Relaxed structures from a DFT study of these cases:
- the reaction C5H7O2* + H2 → Hacac + H* at a full inhibitor layer of acetylacetone (enol) (bound by Hacac + OH* → C5H7O2* + H2O; 3.0 per nm²) on hydroxylated monoclinic ZrO2(-111), with 4.5 bridging OH per nm²
- H2 adsorbed on a full inhibitor layer of acetylacetone (enol) (bound by Hacac + OH* → C5H7O2* + H2O; 3.0 per nm²) on hydroxylated monoclinic ZrO2(-111), with 4.5 bridging OH per nm²

They can include metastable forms and reference structures, such as a clean host or a free molecule. Learned potentials proposed many of the starting structures, and made any amorphous part.

A slab (C20H36O82Zr36), relaxed in r2SCAN+rVV10 with the first 45 atoms held:
174
Lattice="11.9703 0 0 -4.9808 11.1149 0 0 0 30" pbc="T T F"
H 0.136 2.003 6.001
H 6.455 5.707 6.001
H 0.808 9.414 6
H 7.439 2.711 6.131
H 1.79 6.416 6.131
H -3.862 10.115 6.135
O -0.314 2.757 6.399
O 6.005 6.461 6.4
O 0.357 10.167 6.4
O 7.946 3.331 6.665
O 2.297 7.037 6.664
O -3.355 10.739 6.665
O 10.665 0.424 7.316
O 5.014 4.129 7.315
O -0.636 7.834 7.316
O 4.149 0.677 7.63
O 8.146 0.699 7.563
Zr 9.684 2.355 7.648
O -1.501 4.382 7.631
O 2.496 4.404 7.561
Zr 4.033 6.059 7.648
O -3.155 8.109 7.562
O 4.819 8.087 7.63
Zr -1.617 9.764 7.648
Zr 3.741 2.632 8.046
Zr -1.91 6.337 8.046
Zr 4.411 10.042 8.046
Zr 6.226 0.108 8.101
Zr 0.575 3.813 8.1
Zr 6.894 7.518 8.101
O 1.751 2.014 8.175
O 8.07 5.719 8.178
O 2.42 9.424 8.178
Zr 0.501 0.4 8.405
Zr 6.821 4.106 8.405
Zr 1.17 7.811 8.405
O 5.89 2.14 8.743
O 0.24 5.845 8.743
O 6.559 9.55 8.743
O -0.659 2.231 9.026
O 5.661 5.936 9.027
O 0.01 9.641 9.027
O 8.57 3.07 9.241
O 2.919 6.775 9.241
O -2.731 10.48 9.241
O 3.804 3.029 9.986
O -1.85 6.713 9.976
O 4.473 10.425 9.977
O 6.672 0.195 10.315
O 1.036 3.896 10.32
O 7.346 7.596 10.31
O 0.244 0.314 10.546
O 6.564 4.028 10.544
O 0.91 7.724 10.543
Zr -0.084 5.733 10.84
Zr 6.225 9.445 10.842
Zr 5.54 2.052 10.872
O 4.242 0.465 11.024
O -1.401 4.169 11.033
O 4.918 7.871 11.031
Zr -0.266 2.339 11.179
Zr 6.043 6.041 11.181
Zr 0.389 9.755 11.179
Zr 8.629 3.546 11.256
Zr 2.972 7.265 11.256
Zr -2.674 10.965 11.261
O 9.748 1.727 11.423
O 4.103 5.45 11.445
O -1.562 9.14 11.421
Zr 8.422 0.161 11.548
Zr -2.872 7.566 11.55
Zr 2.805 3.852 11.595
O 1.812 1.866 11.862
O 8.117 5.564 11.871
O 2.454 9.284 11.854
O 7.309 1.998 12.078
O 1.664 5.701 12.086
O -4.003 9.397 12.086
O -1.12 6.618 12.408
O 5.185 10.286 12.424
O 4.536 2.905 12.467
O -0.207 2.801 13.189
O 6.145 6.561 13.228
O 0.446 10.237 13.208
O 8.995 3.636 13.471
O 3.315 7.395 13.466
O -2.312 11.036 13.453
O 8.104 0.075 13.642
O -3.201 7.466 13.646
O 2.451 3.758 13.696
Zr 1.552 1.75 13.997
Zr 7.864 5.447 13.992
Zr 2.187 9.2 13.998
O 0.218 0.174 14.112
O 6.566 3.88 14.122
O 0.899 7.588 14.197
Zr -3.583 9.468 14.249
Zr 7.702 2.06 14.265
Zr 2.05 5.774 14.256
Zr -1.097 7.01 14.349
Zr 5.238 10.732 14.359
Zr 4.572 3.341 14.497
O 0.102 5.184 14.643
O 5.804 1.492 14.752
Zr -1.261 3.604 14.804
O 4.086 5.375 14.804
Zr 5.007 7.317 14.783
O 6.491 8.908 14.829
O 9.775 1.551 14.931
O -1.564 8.96 14.928
Zr -0.632 11.006 14.856
O 3.311 1.752 15.096
O -2.356 5.491 15.085
O 3.974 9.21 15.087
O 0.492 2.529 15.675
O 1.128 9.949 15.658
O 6.768 6.115 15.806
O -3.133 10.56 16.118
O 8.113 2.922 16.275
O 2.136 6.343 16.332
H 0.938 2.988 16.392
O 5.041 3.706 16.641
H 1.318 9.996 16.595
H 11.443 0.717 16.807
H -0.192 7.959 16.788
O 4.588 7.421 16.946
H 7.929 0.272 17.045
O -1.275 3.956 16.996
O 4.338 0.037 17.109
C 7.032 5.994 17.085
H -2.892 6.471 17.119
H 6.507 10.07 17.093
H 6.451 1.206 17.231
H -0.268 6.202 17.17
C -3.585 11.066 17.192
C 1.679 7.087 17.251
H 8.019 7.874 17.251
C 8.287 2.311 17.376
C 0.191 7.158 17.44
C 6.906 11.034 17.419
C 7.463 1.086 17.619
C 8.158 6.841 17.583
C 5.196 4.367 17.683
C 3.927 7.937 17.887
C 6.304 5.228 17.962
C 3.648 0.439 18.09
C 10.348 3.491 18.118
C 2.532 7.836 18.066
C 2.247 0.502 18.153
C 9.234 2.676 18.342
H 11.622 0.105 18.46
H -0.087 7.434 18.459
H 3.503 3.394 18.57
H 3.492 5.166 18.619
H 4.656 9.801 18.602
H 7.451 0.789 18.667
C 4.121 4.276 18.733
H 8.259 6.807 18.667
H 2.098 8.376 18.898
H 5.736 8.438 18.914
C 4.692 8.749 18.899
H 0.304 3.47 19.037
H 6.498 5.409 19.013
H 1.801 0.872 19.066
H 5.12 1.63 19.082
C 4.427 0.823 19.323
H 9.152 2.205 19.313
C -0.707 3.817 19.27
H -0.651 4.902 19.38
H 0.048 11.082 19.637
H 4.525 4.288 19.747
H 4.257 8.67 19.896
H 3.784 1.133 20.146
H -1.036 3.378 20.21

A slab (C20H38O82Zr36), relaxed in r2SCAN+rVV10 with the first 45 atoms held:
176
Lattice="11.9703 0 0 -4.9808 11.1149 0 0 0 30" pbc="T T F"
H 0.136 2.003 6.001
H 6.455 5.707 6.001
H 0.808 9.414 6
H 7.439 2.711 6.131
H 1.79 6.416 6.131
H -3.862 10.115 6.135
O -0.314 2.757 6.399
O 6.005 6.461 6.4
O 0.357 10.167 6.4
O 7.946 3.331 6.665
O 2.297 7.037 6.664
O -3.355 10.739 6.665
O 10.665 0.424 7.316
O 5.014 4.129 7.315
O -0.636 7.834 7.316
O 4.149 0.677 7.63
O 8.146 0.699 7.563
Zr 9.684 2.355 7.648
O -1.501 4.382 7.631
O 2.496 4.404 7.561
Zr 4.033 6.059 7.648
O -3.155 8.109 7.562
O 4.819 8.087 7.63
Zr -1.617 9.764 7.648
Zr 3.741 2.632 8.046
Zr -1.91 6.337 8.046
Zr 4.411 10.042 8.046
Zr 6.226 0.108 8.101
Zr 0.575 3.813 8.1
Zr 6.894 7.518 8.101
O 1.751 2.014 8.175
O 8.07 5.719 8.178
O 2.42 9.424 8.178
Zr 0.501 0.4 8.405
Zr 6.821 4.106 8.405
Zr 1.17 7.811 8.405
O 5.89 2.14 8.743
O 0.24 5.845 8.743
O 6.559 9.55 8.743
O -0.659 2.231 9.026
O 5.661 5.936 9.027
O 0.01 9.641 9.027
O 8.57 3.07 9.241
O 2.919 6.775 9.241
O -2.731 10.48 9.241
O 3.806 3.028 9.988
O -1.845 6.722 9.974
O 4.477 10.436 9.973
O 6.671 0.199 10.312
O 1.038 3.897 10.319
O 7.346 7.596 10.311
O 0.246 0.319 10.545
O 6.563 4.029 10.545
O 0.909 7.723 10.545
Zr -0.086 5.732 10.838
Zr 6.226 9.448 10.839
Zr 5.542 2.053 10.873
O 4.24 0.466 11.017
O -1.405 4.167 11.008
O 4.918 7.874 11.015
Zr -0.266 2.343 11.178
Zr 6.038 6.045 11.19
Zr 0.39 9.756 11.181
Zr 8.629 3.55 11.256
Zr 2.974 7.274 11.251
Zr -2.673 10.969 11.261
O 9.755 1.731 11.437
O 4.1 5.45 11.446
O -1.556 9.137 11.438
Zr 8.421 0.164 11.544
Zr -2.872 7.564 11.546
Zr 2.809 3.849 11.595
O 2.457 9.295 11.844
O 1.809 1.87 11.865
O 8.111 5.568 11.869
O 7.311 1.999 12.077
O 1.667 5.695 12.083
O -3.999 9.4 12.076
O -1.144 6.571 12.411
O 5.176 10.281 12.414
O 4.539 2.901 12.476
O -0.186 2.874 13.188
O 6.131 6.56 13.243
O 0.458 10.272 13.202
O 3.34 7.406 13.437
O 8.999 3.642 13.466
O -2.302 11.046 13.455
O 8.111 0.081 13.642
O -3.199 7.475 13.645
O 2.46 3.768 13.7
O 0.213 0.196 14.046
Zr 1.56 1.761 14.003
Zr 7.867 5.455 13.985
O 0.872 7.612 14.032
Zr 2.196 9.2 13.991
O 6.572 3.88 14.117
Zr 2.056 5.799 14.218
Zr -3.592 9.477 14.233
Zr 7.711 2.065 14.262
Zr -1.088 7.033 14.342
Zr 5.244 10.74 14.345
Zr 4.584 3.347 14.507
O 5.814 1.495 14.773
Zr -1.251 3.609 14.807
O 0.168 5.242 14.784
O 4.077 5.371 14.839
Zr 4.978 7.326 14.813
O 6.488 8.924 14.796
Zr -0.622 11.009 14.845
O 9.789 1.574 14.913
O -1.56 8.967 14.929
O 3.317 1.758 15.111
O -2.333 5.488 15.065
O 3.983 9.223 15.079
O 1.132 9.933 15.649
O 0.475 2.502 15.675
O 6.79 6.111 15.795
O 2.449 6.907 16.083
O -3.21 10.568 16.093
O 8.116 2.904 16.279
H 0.925 2.961 16.389
H 1.33 10.039 16.58
O 5.116 3.693 16.655
H 11.411 0.687 16.807
H 0.016 8.004 16.839
O -1.269 3.949 17.009
O 4.937 7.61 17.028
H 7.836 0.28 17.091
C 7.1 6.011 17.059
H 0.163 6.253 17.141
H -2.859 6.62 17.069
H 6.402 10.037 17.086
O -0.694 11.024 17.122
H 2.539 4.073 17.22
C 2 7.354 17.185
H 7.956 7.953 17.171
C -3.651 10.966 17.215
H 6.397 1.271 17.305
C 8.277 2.311 17.391
H 1.911 4.409 17.446
C 0.526 7.24 17.446
C 6.834 10.986 17.422
C 8.171 6.942 17.529
C 7.415 1.117 17.666
C 5.498 4.163 17.744
C 6.5 5.152 17.953
C 4.252 7.981 18.016
C 10.353 3.476 18.126
C 2.848 7.933 18.129
C 3.601 0.104 18.163
C 2.2 0.221 18.241
C 9.232 2.668 18.35
H 11.539 0.059 18.459
H 0.274 7.424 18.49
H 8.283 6.943 18.612
H 7.428 0.831 18.717
H 4.136 2.842 18.74
C 4.852 3.619 18.998
H 6.8 5.278 18.986
H 6.083 8.472 19.022
H 0.257 3.242 19.11
H 2.413 8.28 19.058
H 1.771 0.464 19.204
C 5.014 8.489 19.219
H 9.148 2.203 19.324
C -0.689 3.766 19.278
H -0.462 4.833 19.296
H 5.264 0.743 19.357
C 4.372 0.13 19.461
H 4.339 4.425 19.53
H 4.705 9.51 19.459
H 5.611 3.219 19.674
H -0.278 10.224 19.673
H 4.795 7.871 20.092
H -1.098 3.46 20.24
H 3.773 0.482 20.3

A slab (C20H38O82Zr36), relaxed in r2SCAN+rVV10 with the first 45 atoms held:
176
Lattice="11.9703 0 0 -4.9808 11.1149 0 0 0 30" pbc="T T F"
H 0.136 2.003 6.001
H 6.455 5.707 6.001
H 0.808 9.414 6
H 7.439 2.711 6.131
H 1.79 6.416 6.131
H -3.862 10.115 6.135
O -0.314 2.757 6.399
O 6.005 6.461 6.4
O 0.357 10.167 6.4
O 7.946 3.331 6.665
O 2.297 7.037 6.664
O -3.355 10.739 6.665
O 10.665 0.424 7.316
O 5.014 4.129 7.315
O -0.636 7.834 7.316
O 4.149 0.677 7.63
O 8.146 0.699 7.563
Zr 9.684 2.355 7.648
O -1.501 4.382 7.631
O 2.496 4.404 7.561
Zr 4.033 6.059 7.648
O -3.155 8.109 7.562
O 4.819 8.087 7.63
Zr -1.617 9.764 7.648
Zr 3.741 2.632 8.046
Zr -1.91 6.337 8.046
Zr 4.411 10.042 8.046
Zr 6.226 0.108 8.101
Zr 0.575 3.813 8.1
Zr 6.894 7.518 8.101
O 1.751 2.014 8.175
O 8.07 5.719 8.178
O 2.42 9.424 8.178
Zr 0.501 0.4 8.405
Zr 6.821 4.106 8.405
Zr 1.17 7.811 8.405
O 5.89 2.14 8.743
O 0.24 5.845 8.743
O 6.559 9.55 8.743
O -0.659 2.231 9.026
O 5.661 5.936 9.027
O 0.01 9.641 9.027
O 8.57 3.07 9.241
O 2.919 6.775 9.241
O -2.731 10.48 9.241
O 3.806 3.029 9.988
O -1.845 6.722 9.974
O 4.476 10.437 9.973
O 6.671 0.199 10.313
O 1.038 3.897 10.318
O 7.346 7.596 10.311
O 0.246 0.319 10.545
O 6.563 4.029 10.545
O 0.909 7.723 10.545
Zr -0.086 5.732 10.838
Zr 6.226 9.448 10.839
Zr 5.542 2.053 10.873
O 4.24 0.466 11.016
O -1.405 4.166 11.008
O 4.918 7.874 11.016
Zr -0.266 2.343 11.178
Zr 6.038 6.046 11.189
Zr 0.39 9.756 11.181
Zr 8.629 3.55 11.256
Zr 2.974 7.274 11.251
Zr -2.673 10.969 11.261
O 9.755 1.731 11.437
O 4.101 5.451 11.445
O -1.556 9.137 11.437
Zr 8.421 0.164 11.544
Zr -2.872 7.563 11.546
Zr 2.809 3.849 11.595
O 2.457 9.295 11.845
O 1.81 1.87 11.865
O 8.111 5.568 11.87
O 7.311 1.999 12.077
O 1.667 5.695 12.082
O -3.999 9.399 12.076
O -1.145 6.57 12.411
O 5.177 10.282 12.414
O 4.54 2.902 12.476
O -0.185 2.873 13.188
O 6.13 6.559 13.243
O 0.457 10.271 13.202
O 3.341 7.406 13.437
O 8.998 3.642 13.468
O -2.302 11.046 13.454
O 8.111 0.081 13.643
O -3.199 7.474 13.644
O 2.461 3.769 13.7
O 0.214 0.196 14.047
Zr 1.561 1.76 14.003
Zr 7.866 5.454 13.985
O 0.872 7.611 14.031
Zr 2.195 9.2 13.991
O 6.572 3.879 14.121
Zr 2.056 5.799 14.218
Zr -3.592 9.477 14.232
Zr 7.711 2.065 14.265
Zr -1.089 7.032 14.342
Zr 5.243 10.741 14.345
Zr 4.584 3.346 14.507
O 5.812 1.493 14.769
Zr -1.249 3.61 14.805
O 0.168 5.242 14.782
O 4.077 5.371 14.84
Zr 4.979 7.327 14.813
O 6.488 8.925 14.796
Zr -0.624 11.008 14.846
O 9.791 1.575 14.913
O -1.561 8.966 14.929
O 3.317 1.758 15.11
O -2.334 5.488 15.065
O 3.982 9.224 15.08
O 1.13 9.931 15.647
O 0.48 2.508 15.675
O 6.786 6.113 15.795
O 2.444 6.9 16.084
O -3.199 10.576 16.088
O 8.104 2.885 16.289
H 0.933 2.968 16.386
H 1.316 10.02 16.583
O 5.117 3.686 16.657
H 11.419 0.692 16.794
H 0.006 7.986 16.838
O -1.284 3.94 17.007
O 4.931 7.618 17.029
H 7.856 0.25 17.059
C 7.093 6.014 17.06
H 0.161 6.238 17.148
H -2.862 6.611 17.092
H 6.411 10.044 17.088
O -0.686 11.02 17.125
H 2.566 4.111 17.238
C 1.994 7.346 17.186
H 7.96 7.952 17.155
C -3.642 10.975 17.21
H 6.411 1.223 17.311
C 8.28 2.28 17.391
C 0.52 7.228 17.447
C 6.843 10.996 17.415
H 1.928 4.36 17.535
C 8.163 6.946 17.531
C 7.435 1.072 17.656
C 5.505 4.152 17.744
C 6.495 5.152 17.952
C 4.243 7.99 18.015
C 10.351 3.456 18.122
C 2.839 7.928 18.13
C 3.606 0.103 18.164
C 2.206 0.231 18.237
C 9.237 2.639 18.349
H 11.55 0.077 18.451
H 0.27 7.416 18.491
H 8.259 6.962 18.616
H 7.464 0.766 18.701
H 4.148 2.827 18.742
C 4.886 3.583 19.001
H 6.795 5.279 18.986
H 6.07 8.454 19.041
H 0.246 3.177 19.11
H 2.402 8.273 19.059
H 1.775 0.475 19.199
C 4.998 8.529 19.207
H 9.166 2.162 19.318
C -0.681 3.737 19.269
H -0.418 4.796 19.267
H 5.291 0.687 19.358
H 4.733 9.577 19.372
C 4.371 0.118 19.466
H 5.661 3.144 19.636
H 4.409 4.378 19.58
H -0.33 10.201 19.699
H 4.726 7.98 20.11
H -1.097 3.46 20.236
H 3.783 0.51 20.294

A slab (C20H36O82Zr36), relaxed in r2SCAN+rVV10 with the first 45 atoms held:
174
Lattice="11.9703 0 0 -4.9808 11.1149 0 0 0 30" pbc="T T F"
H 0.136 2.003 6.001
H 6.455 5.707 6.001
H 0.808 9.414 6
H 7.439 2.711 6.131
H 1.79 6.416 6.131
H -3.862 10.115 6.135
O -0.314 2.757 6.399
O 6.005 6.461 6.4
O 0.357 10.167 6.4
O 7.946 3.331 6.665
O 2.297 7.037 6.664
O -3.355 10.739 6.665
O 10.665 0.424 7.316
O 5.014 4.129 7.315
O -0.636 7.834 7.316
O 4.149 0.677 7.63
O 8.146 0.699 7.563
Zr 9.684 2.355 7.648
O -1.501 4.382 7.631
O 2.496 4.404 7.561
Zr 4.033 6.059 7.648
O -3.155 8.109 7.562
O 4.819 8.087 7.63
Zr -1.617 9.764 7.648
Zr 3.741 2.632 8.046
Zr -1.91 6.337 8.046
Zr 4.411 10.042 8.046
Zr 6.226 0.108 8.101
Zr 0.575 3.813 8.1
Zr 6.894 7.518 8.101
O 1.751 2.014 8.175
O 8.07 5.719 8.178
O 2.42 9.424 8.178
Zr 0.501 0.4 8.405
Zr 6.821 4.106 8.405
Zr 1.17 7.811 8.405
O 5.89 2.14 8.743
O 0.24 5.845 8.743
O 6.559 9.55 8.743
O -0.659 2.231 9.026
O 5.661 5.936 9.027
O 0.01 9.641 9.027
O 8.57 3.07 9.241
O 2.919 6.775 9.241
O -2.731 10.48 9.241
O 3.804 3.029 9.986
O -1.849 6.714 9.976
O 4.473 10.426 9.977
O 6.672 0.196 10.315
O 1.037 3.896 10.32
O 7.346 7.596 10.31
O 0.244 0.314 10.546
O 6.564 4.027 10.544
O 0.91 7.724 10.543
Zr -0.085 5.732 10.84
Zr 6.225 9.445 10.842
Zr 5.54 2.052 10.872
O 4.242 0.465 11.023
O -1.401 4.169 11.03
O 4.918 7.871 11.03
Zr -0.266 2.339 11.179
Zr 6.043 6.041 11.181
Zr 0.389 9.755 11.178
Zr 8.629 3.547 11.256
Zr 2.972 7.266 11.256
Zr -2.674 10.966 11.262
O 9.748 1.727 11.423
O 4.103 5.45 11.444
O -1.561 9.14 11.421
Zr 8.422 0.161 11.548
Zr -2.872 7.566 11.55
Zr 2.805 3.852 11.595
O 1.812 1.867 11.862
O 8.117 5.564 11.87
O 2.454 9.285 11.854
O 7.309 1.998 12.079
O 1.664 5.701 12.086
O -4.003 9.397 12.085
O -1.121 6.615 12.408
O 5.185 10.286 12.424
O 4.536 2.904 12.467
O -0.206 2.806 13.189
O 6.145 6.561 13.228
O 0.446 10.239 13.208
O 8.995 3.636 13.47
O 3.317 7.395 13.464
O -2.312 11.036 13.452
O 8.105 0.075 13.642
O -3.201 7.466 13.646
O 2.452 3.759 13.697
Zr 1.551 1.75 13.997
Zr 7.864 5.448 13.992
Zr 2.187 9.201 13.998
O 0.218 0.175 14.107
O 6.566 3.88 14.12
O 0.898 7.59 14.186
Zr -3.583 9.468 14.248
Zr 7.703 2.061 14.265
Zr 2.051 5.776 14.255
Zr -1.097 7.011 14.349
Zr 5.238 10.732 14.359
Zr 4.573 3.341 14.497
O 0.105 5.187 14.65
O 5.805 1.493 14.753
Zr -1.26 3.605 14.805
O 4.087 5.375 14.805
Zr 5.007 7.318 14.783
O 6.49 8.908 14.824
O 9.776 1.552 14.929
O -1.564 8.961 14.926
Zr -0.631 11.005 14.855
O 3.311 1.751 15.095
O -2.355 5.491 15.083
O 3.974 9.21 15.087
O 0.492 2.528 15.675
O 1.127 9.948 15.658
O 6.771 6.113 15.805
O -3.146 10.553 16.12
O 8.114 2.924 16.274
O 2.15 6.374 16.321
H 0.936 2.982 16.395
O 5.043 3.704 16.641
H 1.322 10.008 16.594
H 11.433 0.717 16.803
H -0.179 7.969 16.793
O -1.272 3.957 16.997
O 4.607 7.43 16.95
O 4.328 0.032 17.108
H 7.919 0.277 17.062
C 7.035 5.992 17.084
H -2.89 6.473 17.117
H 6.492 10.071 17.096
H 6.444 1.221 17.232
H -0.248 6.214 17.18
C -3.597 11.063 17.192
C 1.696 7.107 17.251
H 8.017 7.874 17.25
C 8.285 2.318 17.378
C 0.209 7.172 17.447
C 6.893 11.036 17.418
C 7.453 1.099 17.626
C 8.16 6.84 17.582
C 5.201 4.364 17.683
C 3.948 7.937 17.897
C 6.309 5.224 17.961
C 3.638 0.433 18.089
C 10.35 3.492 18.118
C 2.553 7.844 18.073
C 2.236 0.497 18.152
C 9.233 2.681 18.343
H 11.609 0.111 18.458
H -0.066 7.449 18.466
H 3.51 3.389 18.572
H 3.499 5.161 18.625
H 7.435 0.811 18.677
C 4.128 4.27 18.736
H 8.262 6.806 18.666
H 4.646 9.788 18.685
H 2.122 8.375 18.912
H 5.77 8.441 18.904
C 4.718 8.723 18.927
H 0.309 3.476 19.031
H 6.503 5.405 19.012
H 1.791 0.87 19.065
H 5.11 1.618 19.088
C 4.416 0.812 19.325
H 9.149 2.213 19.315
C -0.703 3.815 19.27
H -0.653 4.9 19.388
H 0.036 11.069 19.635
H 4.534 4.279 19.748
H 4.31 8.583 19.928
H 3.773 1.118 20.148
H -1.026 3.367 20.208

A slab (C20H36O82Zr36), relaxed in r2SCAN+rVV10 with the first 45 atoms held:
174
Lattice="11.9703 0 0 -4.9808 11.1149 0 0 0 30" pbc="T T F"
H 0.136 2.003 6.001
H 6.455 5.707 6.001
H 0.808 9.414 6
H 7.439 2.711 6.131
H 1.79 6.416 6.131
H -3.862 10.115 6.135
O -0.314 2.757 6.399
O 6.005 6.461 6.4
O 0.357 10.167 6.4
O 7.946 3.331 6.665
O 2.297 7.037 6.664
O -3.355 10.739 6.665
O 10.665 0.424 7.316
O 5.014 4.129 7.315
O -0.636 7.834 7.316
O 4.149 0.677 7.63
O 8.146 0.699 7.563
Zr 9.684 2.355 7.648
O -1.501 4.382 7.631
O 2.496 4.404 7.561
Zr 4.033 6.059 7.648
O -3.155 8.109 7.562
O 4.819 8.087 7.63
Zr -1.617 9.764 7.648
Zr 3.741 2.632 8.046
Zr -1.91 6.337 8.046
Zr 4.411 10.042 8.046
Zr 6.226 0.108 8.101
Zr 0.575 3.813 8.1
Zr 6.894 7.518 8.101
O 1.751 2.014 8.175
O 8.07 5.719 8.178
O 2.42 9.424 8.178
Zr 0.501 0.4 8.405
Zr 6.821 4.106 8.405
Zr 1.17 7.811 8.405
O 5.89 2.14 8.743
O 0.24 5.845 8.743
O 6.559 9.55 8.743
O -0.659 2.231 9.026
O 5.661 5.936 9.027
O 0.01 9.641 9.027
O 8.57 3.07 9.241
O 2.919 6.775 9.241
O -2.731 10.48 9.241
O 3.804 3.029 9.986
O -1.85 6.713 9.976
O 4.473 10.425 9.977
O 6.672 0.195 10.315
O 1.037 3.896 10.32
O 7.345 7.596 10.31
O 0.244 0.314 10.546
O 6.564 4.027 10.544
O 0.91 7.724 10.543
Zr -0.084 5.732 10.84
Zr 6.225 9.445 10.842
Zr 5.54 2.052 10.872
O 4.242 0.465 11.023
O -1.401 4.169 11.032
O 4.918 7.871 11.03
Zr -0.266 2.339 11.179
Zr 6.043 6.041 11.181
Zr 0.389 9.755 11.179
Zr 8.629 3.546 11.256
Zr 2.972 7.265 11.255
Zr -2.674 10.965 11.261
O 9.748 1.726 11.422
O 4.103 5.449 11.444
O -1.561 9.14 11.421
Zr 8.422 0.161 11.548
Zr -2.872 7.566 11.549
Zr 2.805 3.852 11.595
O 1.812 1.866 11.862
O 8.118 5.563 11.871
O 2.454 9.284 11.854
O 7.309 1.998 12.079
O 1.664 5.7 12.086
O -4.003 9.397 12.086
O -1.12 6.618 12.408
O 5.185 10.285 12.424
O 4.536 2.905 12.467
O -0.207 2.802 13.189
O 6.145 6.561 13.228
O 0.445 10.237 13.208
O 8.995 3.635 13.47
O 3.316 7.394 13.465
O -2.312 11.035 13.453
O 8.104 0.075 13.642
O -3.201 7.466 13.645
O 2.451 3.758 13.697
Zr 1.551 1.75 13.998
Zr 7.864 5.447 13.992
Zr 2.187 9.2 13.998
O 0.217 0.174 14.11
O 6.566 3.88 14.122
O 0.899 7.589 14.195
Zr -3.584 9.468 14.249
Zr 7.702 2.06 14.266
Zr 2.051 5.774 14.256
Zr -1.097 7.01 14.348
Zr 5.237 10.731 14.36
Zr 4.573 3.34 14.497
O 0.103 5.184 14.644
O 5.804 1.492 14.752
Zr -1.261 3.604 14.804
O 4.087 5.375 14.802
Zr 5.007 7.316 14.783
O 6.491 8.908 14.827
O 9.775 1.551 14.931
O -1.564 8.96 14.928
Zr -0.632 11.005 14.856
O 3.311 1.752 15.095
O -2.356 5.491 15.083
O 3.974 9.208 15.087
O 0.491 2.528 15.676
O 1.129 9.949 15.657
O 6.772 6.114 15.805
O -3.134 10.56 16.118
O 8.109 2.919 16.277
O 2.14 6.349 16.328
H 0.937 2.988 16.391
O 5.041 3.706 16.642
H 1.321 10 16.595
H 11.443 0.716 16.81
H -0.189 7.953 16.793
O 4.594 7.42 16.946
O -1.278 3.956 16.995
O 4.338 0.036 17.109
H 7.924 0.27 17.06
C 7.036 5.991 17.084
H -2.89 6.479 17.109
H 6.506 10.069 17.092
H 6.446 1.207 17.237
H -0.261 6.198 17.179
C -3.585 11.063 17.194
C 1.685 7.087 17.253
H 8.013 7.875 17.261
C 8.284 2.312 17.379
C 0.197 7.155 17.447
C 6.906 11.032 17.421
C 7.457 1.089 17.627
C 8.162 6.839 17.583
C 5.202 4.364 17.685
C 3.934 7.932 17.89
C 6.31 5.224 17.962
C 3.649 0.428 18.094
C 10.348 3.488 18.117
C 2.54 7.83 18.071
C 2.248 0.49 18.158
C 9.232 2.677 18.344
H 11.621 0.101 18.461
H -0.079 7.432 18.465
H 3.518 3.382 18.581
H 3.497 5.154 18.628
H 4.678 9.79 18.599
H 7.444 0.798 18.678
C 4.132 4.267 18.74
H 8.27 6.795 18.666
H 2.109 8.365 18.908
H 5.742 8.419 18.927
C 4.701 8.74 18.904
H 0.31 3.474 19.023
H 6.506 5.404 19.012
H 1.802 0.854 19.074
H 5.127 1.602 19.098
C 4.428 0.798 19.332
H 9.152 2.207 19.316
C -0.702 3.81 19.267
H -0.653 4.894 19.388
H 0.044 11.05 19.64
H 4.541 4.282 19.752
H 4.259 8.671 19.897
H 3.786 1.104 20.156
H -1.021 3.358 20.204
